Relaxed structures: amorphous Ge17Si14Se57Te12

A learned potential made each cell by melting and quenching, and DFT then relaxed it at 0 K.

A cell of the glass, with its volume free (17 Ge, 57 Se, 14 Si and 12 Te atoms), relaxed in r2SCAN+rVV10:
100
Lattice="14.5476 0 0 0 14.5476 0 0 0 14.5476" pbc="T T T"
Ge 9.758 5.184 0.093
Si 11.551 13.844 0.158
Si 11.351 2.182 0.689
Se 11.395 6.805 0.743
Se 10.017 12.281 0.821
Se 0.53 6.013 1.229
Si 0.764 10.27 1.184
Si 12.929 5.243 1.318
Se 1.847 12.293 1.327
Se 5.477 10.885 1.386
Se 4.326 3.732 1.518
Se 9.71 3.423 1.709
Se 13.129 10.461 1.842
Se 12.191 0.494 2.003
Te 7.997 0.435 2.09
Se 8.663 8.694 2.193
Se 2.114 8.946 2.479
Ge 3.374 10.981 2.533
Se 0.954 2.201 2.567
Se 4.008 0.035 2.822
Ge 6.413 9.178 2.81
Ge 3.259 2.281 3.089
Ge 0.566 4.505 3.104
Te 4.887 7.126 3.081
Se 12.764 4.556 3.497
Te 7.218 12.795 3.534
Se 6.923 2.073 3.763
Si 9.031 9.411 4.335
Se 10.505 11.131 4.299
Te 6.742 5.679 4.43
Se 3.741 11.476 4.822
Se 10.297 2.206 4.928
Si 3.517 13.759 4.888
Te 2.062 5.458 4.97
Se 6.923 9.984 5.028
Se 12.524 13.716 5.328
Si 8.238 1.398 5.492
Te 3.577 3.203 5.481
Te 13.776 8.874 5.826
Se 8.318 13.619 5.824
Se 1.489 14.25 5.757
Se 9.949 8.024 5.936
Ge 11.442 9.884 6.088
Se 0.419 11.147 6.125
Se 4.797 0.274 6.51
Ge 11.591 0.998 6.461
Se 13.434 2.449 6.889
Te 6.624 6.889 7.068
Ge 13.265 12.477 7.199
Se 7.433 2.614 7.266
Te 2.76 8.548 7.274
Se 4.976 11.505 7.825
Ge 2.674 14.169 7.938
Te 4.14 6.273 8.039
Ge 6.494 13.484 8.009
Se 11.43 11.253 8.069
Se 10.438 0.329 8.416
Se 14.039 5.532 8.353
Se 1.771 2.236 8.651
Si 14.113 1.498 8.829
Ge 9.224 2.335 8.836
Se 10.332 4.444 8.762
Se 14.191 13.743 9.074
Se 8.289 10.533 9.204
Ge 7.093 8.375 9.512
Se 4.86 1.862 9.647
Ge 1.852 9.233 9.644
Se 14.022 9.362 9.698
Ge 12.502 4.484 9.838
Si 4.735 11.122 10.068
Ge 14.304 7.056 10.199
Se 2.501 11.336 10.562
Si 2.839 2.081 10.727
Se 13.106 2.316 10.697
Se 6.431 4.806 10.735
Se 8.293 1.478 10.863
Se 9.002 7.606 10.874
Se 2.013 7.25 10.974
Se 5.201 9.096 10.966
Se 5.902 12.808 11.143
Si 6.335 2.588 11.247
Si 7.827 11.532 11.186
Se 12.656 6.092 11.603
Se 9.687 12.812 11.592
Se 2.368 0.148 11.849
Ge 8.229 5.722 11.998
Te 2.773 4.176 12.108
Se 10.057 4.264 12.473
Se 11.366 9.665 13.01
Se 7.776 10.285 13.113
Si 9.793 11.295 13.306
Se 5.922 1.824 13.359
Se 10.587 0.954 13.476
Se 0.455 9.647 13.543
Se 13.239 12.921 13.464
Ge 3.742 2.66 14.014
Si 13.059 10.701 14.105
Te 1.717 1.025 14.186
Se 7.636 6.163 14.301
Se 12.981 3.503 14.371

A cell of the glass, with its volume free (17 Ge, 57 Se, 14 Si and 12 Te atoms), relaxed in r2SCAN+rVV10:
100
Lattice="14.571 0 0 0 14.571 0 0 0 14.571" pbc="T T T"
Si 9.669 13.179 0.041
Se 14.49 0.802 0.124
Te 7.214 1.592 0.089
Se 8.363 7.767 0.148
Se 3.483 13.269 0.136
Se 0.946 10.158 0.228
Ge 3.893 4.66 0.272
Se 10.886 11.307 0.541
Si 1.552 2.147 0.988
Si 13.28 2.566 1.012
Ge 11.04 5.147 1.051
Se 0.41 4.082 1.329
Se 9.029 4.237 2.009
Se 10.01 14.351 1.978
Si 5.407 9.76 2.085
Si 7.971 8.312 2.354
Se 3.357 5.139 2.516
Se 7.531 10.576 2.474
Si 11.149 12.431 2.518
Se 12.565 5.914 2.651
Se 5.824 7.58 2.708
Se 2.264 1.221 2.933
Se 12.394 2.028 3.017
Se 3.677 10.927 3.045
Se 5.926 2.301 3.186
Se 13.3 12.835 3.242
Ge 3.697 3.025 3.548
Se 9.521 7.701 3.935
Ge 13.209 4.055 4.12
Ge 9.155 5.327 4.086
Se 10.438 11.205 4.317
Se 14.003 9.403 4.462
Si 12.692 11.255 4.773
Te 0.941 5.997 4.922
Si 6.733 2.898 5.227
Te 2.912 7.941 5.18
Si 4.267 11.443 5.258
Se 8.463 1.402 5.375
Se 7.209 5.12 5.444
Se 4.605 13.701 5.442
Se 10.929 4.4 5.584
Se 6.07 10.12 5.602
Se 3.39 3.696 5.823
Se 0.787 14.49 5.999
Se 11.837 0.682 6.13
Si 10.261 2.323 6.436
Se 11.724 7.538 6.62
Si 13.289 9.141 6.629
Se 5.113 2.304 6.731
Se 2.522 11.243 6.724
Si 2.731 13.539 6.764
Ge 13.743 6.045 7.038
Te 4.522 6.726 7.028
Se 12.826 11.34 7.077
Se 0.216 3.204 7.612
Se 8.557 9.192 7.686
Ge 6.255 9.86 7.962
Ge 0.789 0.941 8.145
Se 0.218 8.18 8.174
Ge 11.534 0.461 8.502
Se 10.225 2.461 8.72
Se 2.935 0.059 8.783
Se 9.637 5.769 8.841
Se 4.631 8.414 8.915
Se 10.238 13.096 8.946
Se 6.119 11.971 9.009
Te 6.329 4.39 9.232
Si 9.307 7.963 9.446
Ge 0.32 4.224 9.747
Se 2.182 5.717 9.69
Te 13.682 0.003 9.881
Se 12.763 5.244 10.123
Ge 13.198 7.607 10.142
Se 11.243 9.024 10.185
Si 8.171 5.481 10.552
Se 7.341 0.103 10.806
Ge 9.322 13.368 11.108
Te 4.944 3.049 11.189
Se 7.793 7.628 11.159
Te 6.216 10.916 11.307
Te 2.576 10.94 11.44
Se 1.031 2.81 11.543
Te 9.057 10.838 11.641
Ge 2.665 4.55 11.68
Te 12.899 11.631 11.839
Se 8.903 4.034 12.143
Se 14.402 7.798 12.163
Ge 0.21 10.163 12.478
Se 4.247 13.998 12.618
Se 10.522 14.44 12.884
Ge 6.586 14.3 13.022
Ge 6.811 3.577 13.127
Se 2.594 6.089 13.449
Ge 2.993 11.01 13.974
Se 11.756 3.403 14.122
Se 3.465 2.385 14.246
Te 10.815 7.378 14.279
Se 6.117 5.405 14.401
Se 4.834 9.527 14.449
Se 7.454 12.553 14.38

A cell of the glass, with its volume free (17 Ge, 57 Se, 14 Si and 12 Te atoms), relaxed in r2SCAN+rVV10:
100
Lattice="14.7517 0 0 0 14.7517 0 0 0 14.7517" pbc="T T T"
Te 13.833 12.127 0.149
Se 7.441 12.938 0.345
Te 0.93 1.335 0.537
Se 1.888 5.364 0.542
Se 5.512 3.897 0.595
Se 14.292 8.434 0.597
Si 12.334 7.28 0.798
Ge 6.478 1.707 0.864
Se 8.851 2.038 1.276
Si 0.274 6.542 1.632
Se 13.056 5.37 1.808
Se 4.749 7.105 1.79
Se 10.736 8.371 1.982
Si 2.958 5.896 2.493
Si 5.52 3.699 2.872
Se 5.925 1.497 3.231
Se 13.208 13.72 3.179
Se 7.554 8.721 3.426
Se 4.486 10.772 3.352
Se 1.335 7.077 3.573
Si 6.093 6.974 3.65
Te 8.594 13.774 3.664
Se 12.146 2.268 3.836
Se 7.175 4.987 3.844
Se 3.504 4.177 3.869
Se 9.975 11.624 3.854
Se 1.278 12.304 4.417
Si 11.965 12.446 4.626
Si 5.897 9.642 4.72
Si 13.051 0.458 4.898
Si 3.372 11.741 5.096
Se 12.931 10.445 5.268
Se 10.75 5.363 5.463
Se 4.973 7.695 5.52
Se 4.279 13.787 5.473
Ge 12.25 3.553 5.803
Se 0.18 0.946 6.033
Se 14.386 4.616 5.964
Si 0.206 11.142 6.081
Se 8.193 14.363 6.094
Se 11.626 14.011 6.265
Se 6.912 10.8 6.415
Se 1.432 9.255 6.474
Ge 6.248 13.114 6.578
Se 4.757 1.929 7.034
Se 3.327 10.527 7.046
Te 10.142 8.582 7.422
Te 8.3 2.981 7.585
Se 11.656 2.271 7.653
Ge 10.501 6.021 7.693
Se 0.077 12.4 8.004
Ge 13.633 0.728 8.128
Si 14.521 4.759 8.191
Se 1.575 6.076 8.274
Se 5.342 5.433 8.45
Si 5.969 3.244 8.453
Se 13.418 8.928 8.75
Si 4.759 0.607 8.92
Se 6.088 13.474 8.928
Te 7.939 8.642 9.029
Se 9.106 4.821 9.158
Se 12.601 5.633 9.257
Si 13.368 11.151 9.309
Se 11.303 12.075 9.351
Se 2.675 0.105 9.497
Se 0.096 2.886 9.53
Ge 2.895 12.463 10.345
Se 5.712 2.094 10.42
Se 2.56 8.817 10.356
Ge 12.776 3.513 10.634
Ge 1.917 6.526 10.607
Ge 0.18 8.934 10.588
Ge 5.249 5.712 10.796
Se 11.024 1.963 10.948
Se 9.397 7.95 11.055
Se 5.556 8.027 11.325
Se 14.259 11.02 11.45
Se 6.928 11.122 11.627
Se 9.231 14.063 11.583
Se 3.214 4.925 11.721
Ge 11.413 12.889 11.655
Se 14.696 6.916 11.849
Se 14.318 14.512 11.819
Se 7.042 4.8 12.054
Ge 7.537 7.138 12.304
Ge 1.794 13.592 12.355
Te 4.589 11.669 12.494
Se 13.339 3.902 12.905
Ge 8.417 12.372 13.047
Te 2.728 1.237 13.182
Ge 11.407 2.524 13.299
Se 11.333 7.029 13.496
Te 10.617 11.008 13.689
Ge 13.845 14.629 14.145
Te 5.451 14.45 14.207
Ge 9.835 8.623 14.523
Te 9.643 3.955 14.584
Se 7.622 7.776 14.574
Te 1.802 12.19 14.648
Se 11.66 0.607 14.688

A cell of the glass, with its volume free (17 Ge, 57 Se, 14 Si and 12 Te atoms), relaxed in r2SCAN+rVV10:
100
Lattice="14.8772 0 0 0 14.8772 0 0 0 14.8772" pbc="T T T"
Se 12.551 13.453 0.298
Ge 3.986 7.145 0.521
Si 4.399 0.159 0.553
Se 5.964 5.862 0.768
Se 12.554 6.803 0.889
Te 2.048 5.476 1.025
Te 0.475 10.51 0.978
Se 3.003 13.293 0.983
Se 6.593 0.127 1.191
Te 8.604 8.657 1.334
Se 3.375 1.829 1.761
Se 9.297 4.61 1.779
Se 4.496 8.909 2.038
Ge 6.464 7.572 2.336
Se 0.089 0.625 2.427
Ge 11.421 5.393 2.424
Si 2.25 14.855 2.508
Se 11.394 10.662 2.759
Se 9.835 1.038 2.909
Se 12.796 3.521 2.99
Te 0.1 9.004 3.189
Se 8.119 12.682 3.216
Si 10.109 8.809 3.319
Ge 8.865 3.099 3.621
Te 14.042 13.479 3.719
Se 6.575 3.361 3.879
Se 11.322 7.066 4.15
Si 9.831 11.569 4.199
Se 2.972 13.717 4.342
Ge 5.927 0.993 4.406
Si 9.022 14.419 4.457
Te 3.307 4.985 4.559
Se 6.818 6.875 4.582
Ge 12.074 3.427 5.236
Se 9.154 9.641 5.219
Te 13.801 10.445 5.257
Se 5.034 10.291 5.416
Se 10.68 13.2 5.517
Se 9.817 4.003 5.649
Se 3.122 7.23 5.738
Si 5.277 8.038 5.814
Ge 13.92 14.874 5.923
Se 7.778 0.488 6.035
Se 13.611 5.087 6.086
Ge 2.587 0.232 6.211
Se 0.715 1.667 6.152
Se 1.321 10.659 6.241
Se 11.958 1.318 6.275
Se 4.503 1.604 6.551
Ge 3.385 3.843 6.986
Se 7.753 11.815 7.275
Si 5.984 10.406 7.498
Se 5.643 4.731 7.56
Se 10.527 7.343 7.669
Ge 12.27 5.737 7.867
Se 6.28 8.164 7.899
Ge 0.957 12.166 8.032
Te 13.517 13.307 7.975
Se 2.725 13.772 8.149
Se 11.483 3.823 9.052
Se 4.82 11.298 9.215
Te 3.227 9.283 9.51
Ge 7.876 12.524 9.521
Te 13.722 6.932 9.749
Ge 4.948 4.845 9.771
Ge 11.281 8.17 9.767
Se 11.4 10.534 9.761
Se 9.822 13.902 9.764
Te 2.513 5.908 9.879
Se 6.293 14.252 9.979
Te 1.151 10.884 10.327
Se 8.434 2.504 10.377
Si 8.215 0.283 10.815
Ge 12.905 4.571 10.756
Se 4.646 2.726 10.864
Se 7.721 10.579 10.923
Se 0.021 3.34 11.094
Se 6.696 5.617 11.212
Si 9.895 10.215 11.486
Si 6.707 3.374 11.644
Se 10.114 7.941 11.805
Se 13.272 12.621 11.829
Ge 2.325 6.198 12.467
Se 12.061 1.323 12.672
Se 11.601 4.888 12.656
Si 14.128 2.243 12.944
Se 0.063 7.031 12.943
Se 8.487 14.544 13.001
Se 4.642 0.251 13.168
Se 3.627 8.051 13.199
Si 13.335 14.393 13.243
Se 0.557 0.428 13.32
Se 10.127 11.335 13.447
Si 12.36 11.712 13.729
Se 2.916 4.325 13.789
Si 6.754 0.797 13.903
Se 7.035 3.065 13.871
Ge 13.458 5.48 14.04
Se 13.346 9.784 14.389
Se 14.315 3.453 14.874

A cell of the glass, with its volume free (17 Ge, 57 Se, 14 Si and 12 Te atoms), relaxed in r2SCAN+rVV10:
100
Lattice="14.9433 0 0 0 14.9433 0 0 0 14.9433" pbc="T T T"
Te 8.266 12.848 0.298
Si 5.989 4.29 0.424
Se 12.695 5.488 0.602
Se 5.601 6.511 0.588
Se 8.253 4.156 0.826
Se 13.787 9.243 0.876
Te 9.089 8.408 1.442
Ge 7.663 6.245 1.78
Ge 0.738 8.146 1.815
Se 4.726 3.044 1.915
Ge 14.636 4.61 1.859
Te 10.258 12.535 2.171
Se 2.106 9.937 2.501
Se 5.699 9.143 2.815
Se 1.132 1.525 3.23
Se 12.84 3.497 3.156
Se 3.933 14.231 3.538
Se 0.027 6.7 3.571
Ge 12.521 7.547 3.554
Se 8.133 0.923 3.679
Se 6.909 11.946 3.773
Se 12.616 0.175 3.924
Se 9.212 8.985 3.928
Ge 8.631 13.567 3.965
Se 7.244 5.903 4.09
Ge 3.721 9.22 4.107
Si 14.047 1.936 4.208
Si 7.101 8.151 4.363
Se 0.648 12.69 4.521
Ge 1.897 14.709 4.651
Se 3.33 7.061 5.018
Ge 5.018 12.702 5.006
Se 13.303 9.459 5.334
Te 11.807 11.617 5.438
Ge 13.576 13.525 5.385
Se 12.091 6.216 5.681
Si 9.022 1.014 5.785
Se 3.673 10.907 5.804
Se 10.818 2.371 6.04
Se 9.544 13.714 6.17
Se 14.327 2.837 6.309
Se 6.583 8.628 6.513
Si 4.752 7.268 6.801
Si 11.943 8.15 6.762
Se 5.587 14.097 6.841
Se 2.269 0.415 6.909
Se 9.922 9.202 7.143
Se 7.667 1.846 7.413
Se 5.319 5.133 7.36
Si 0.157 1.06 7.489
Se 13.613 14.286 7.632
Si 9.658 2.894 7.928
Se 1.763 4.7 8.146
Se 9.56 5.153 8.055
Se 3.711 8.356 8.49
Te 6.728 12.635 8.559
Se 12.674 8.212 8.909
Si 10.988 9.736 9.112
Ge 2.555 6.516 9.474
Se 11.998 11.744 9.466
Se 10.828 1.858 9.589
Se 13.267 4.944 9.574
Si 5.767 5.435 9.605
Se 0.299 1.594 9.717
Si 0.331 3.87 9.748
Se 2.941 11.647 10.03
Si 8.569 5.165 10.108
Se 7.311 7.077 10.064
Se 6.921 3.566 10.225
Ge 4.941 12.893 10.434
Se 0.869 7.8 10.485
Te 4.183 0.412 10.793
Se 9.511 9.629 10.85
Se 4.024 5.529 11.043
Si 14.398 6.14 11.173
Se 9.675 13.691 11.423
Ge 10.745 11.612 11.481
Ge 10.278 2.649 11.792
Se 9.979 5.038 11.872
Se 0.772 4.425 11.957
Te 5.984 9.762 11.985
Se 14.932 10.475 12.207
Ge 2.26 11.099 12.225
Se 12.895 7.352 12.381
Se 6.13 12.265 12.404
Te 12.55 1.898 12.829
Te 8.222 1.624 13.021
Ge 3.432 14.744 13.184
Te 3.663 9.203 13.316
Se 5.239 3.467 13.409
Te 13.825 12.557 13.372
Se 11.74 11.117 13.571
Ge 9.566 14.446 13.664
Se 2.076 12.919 13.779
Se 2.178 1.597 14.161
Ge 13.887 7.208 14.531
Se 5.246 14.875 14.748
Se 1.312 6.882 14.791
Te 11.731 0.286 14.904
Si 4.3 2.004 14.897

A cell of the glass, with its volume free (17 Ge, 57 Se, 14 Si and 12 Te atoms), relaxed in r2SCAN+rVV10:
100
Lattice="14.7142 0 0 0 14.7142 0 0 0 14.7142" pbc="T T T"
Se 10.688 1.946 0.346
Se 3.71 2.121 0.43
Se 14.605 2.234 0.358
Se 12.609 5.345 0.665
Si 8.037 10.227 0.68
Si 1.853 3.232 1.059
Se 8.639 8.096 1.188
Se 13.674 10.516 1.346
Si 1.188 10.071 1.626
Ge 7.419 4.347 1.967
Te 2.682 12.05 2.089
Se 9.695 5.014 2.318
Se 5.726 5.991 2.368
Se 8.318 11.747 2.371
Se 12.276 13.74 2.684
Si 7.115 7.755 2.843
Se 5.494 9.365 3.09
Te 7.285 2.096 3.233
Se 2.244 3.771 3.233
Ge 13.204 11.647 3.422
Se 1.456 8.875 3.583
Te 0.1 5.073 3.808
Si 6.702 11.16 3.858
Se 5.566 13.134 4.002
Se 11.037 1.985 4.245
Se 0.042 1.111 4.272
Se 12.077 6.902 4.294
Si 1.992 10.998 4.274
Se 11.257 10.705 4.403
Si 12.644 0.349 4.525
Ge 9.89 5.973 4.455
Te 5.165 2.381 4.923
Se 8.162 7.545 4.873
Se 0.132 12.059 5.08
Se 8.805 14.181 5.213
Te 3.957 6.516 5.439
Ge 14.625 3.13 5.543
Ge 11.934 8.851 5.718
Se 7.603 10.54 5.885
Se 3.456 10.674 5.998
Te 5.942 4.735 6.139
Ge 4.332 12.901 6.061
Se 2.687 14.494 6.231
Si 10.955 2.872 6.347
Se 9.523 4.634 6.373
Se 12.472 13.993 6.538
Ge 7.846 12.716 6.802
Se 13.979 9.076 6.925
Si 10.27 14.384 6.97
Se 1.743 3.212 7.086
Se 12.995 3.155 7.271
Te 10.244 8.727 7.681
Se 5.826 13.289 7.901
Se 9.909 1.667 8.002
Te 0.777 5.399 8.036
Te 3.049 6.944 7.962
Se 6.601 7.552 8.187
Se 9.578 12.775 8.418
Ge 1.343 14.201 8.426
Te 5.888 10.004 8.641
Se 4.732 2.946 8.703
Se 1.209 11.687 8.694
Ge 12.552 9.006 8.824
Se 12.48 6.813 9.775
Se 8.117 4.758 10.005
Se 3.363 13.992 10.159
Se 12.522 10.875 10.312
Ge 6.987 6.836 10.392
Ge 3.932 1.553 10.45
Ge 5.955 3.929 10.521
Si 14.589 11.89 10.502
Se 4.72 9.7 10.911
Te 14.135 14.325 10.999
Se 1.462 7.638 11.232
Se 7.714 12.01 11.19
Se 5.023 5.927 11.43
Se 1.968 2.365 11.557
Ge 13.982 6.755 11.577
Se 9.442 2.253 11.798
Se 8.303 8.253 11.752
Se 13.912 4.379 11.94
Se 5.718 2.041 12.036
Ge 6.732 10.05 12.107
Se 10.868 13.669 12.337
Ge 1.814 14.573 12.271
Se 0.973 11.307 12.469
Si 0.765 9.092 12.866
Si 8.969 12.589 12.997
Ge 3.683 3.567 13.153
Se 13.358 8.33 13.246
Si 9.772 0.657 13.39
Te 10.876 5.894 13.614
Ge 9.611 3.627 13.736
Se 9.81 10.738 14.052
Si 14.286 4.318 14.178
Se 7.356 4.157 14.303
Se 6.012 10.411 14.349
Se 7.985 14.22 14.26
Se 1.642 5.233 14.628
Se 2.119 8.791 14.688
